Relaxed point defects in InSbS3 (Pnma)

Each is one defect in a periodic cell, named by the atoms that it adds and removes. Nearby atoms may have rearranged, and its site needn't be the most stable one. Unless it was free, the lattice is the bulk crystal's, which may come from another functional.

One Sb vacancy (In12S36Sb11, net moment 1 μB), relaxed in r2SCAN+rVV10:
59
Lattice="-9.3254 -3.824 0 0 -11.4719 0 9.3254 -11.4719 13.2766" pbc="T T T"
S -3.121 -10.53 0.245
S -3.125 -6.696 0.247
S -3.134 -2.881 0.22
In -7.879 -14.361 0.625
In -7.871 -10.536 0.589
In -7.868 -6.67 0.616
S 0.004 -12.437 1.573
S 0.006 -8.62 1.563
S 0.015 -4.777 1.614
Sb -4.875 -12.436 1.985
Sb -4.887 -8.617 2.029
Sb -4.861 -4.781 1.994
S -6.398 -14.356 2.78
S -6.424 -10.534 2.757
S -6.397 -6.683 2.781
S -1.894 -6.697 3.767
S -1.816 -14.405 3.943
S -1.878 -10.553 3.876
Sb -0.284 -16.312 4.366
Sb -0.393 -8.645 4.54
Sb -0.264 -12.415 4.84
S -4.784 -12.398 5.135
S -4.807 -8.624 5.124
S -4.662 -16.239 5.166
In -3.293 -18.217 6.031
In -3.32 -14.245 6.071
In -3.331 -10.504 6.092
S 1.452 -10.557 6.289
S 1.411 -14.261 6.438
S 1.508 -6.799 6.42
S -1.596 -8.587 6.772
S -1.428 -16.384 6.867
S -1.602 -12.396 6.916
In 3.14 -16.24 7.273
In 3.263 -12.507 7.311
In 3.218 -8.612 7.339
S 4.688 -14.416 8.222
S 4.652 -10.515 8.226
S 1.033 -9.964 8.219
S 4.566 -18.165 8.286
Sb -0.07 -17.956 8.281
Sb 0.269 -14.112 8.744
S 1.565 -16.232 9.319
S 1.889 -12.422 9.454
S 6.47 -20.078 10.54
S 6.467 -16.27 10.523
S 6.486 -12.44 10.53
Sb 4.965 -21.997 11.348
Sb 4.95 -18.165 11.331
Sb 4.947 -14.353 11.283
S 0.105 -21.952 11.743
S 0.065 -14.339 11.747
S 0.107 -18.219 11.754
In 7.976 -20.045 12.669
In 7.952 -16.265 12.677
In 7.977 -12.466 12.69
S 3.22 -23.925 13.079
S 3.214 -20.079 13.103
S 3.23 -16.251 13.079
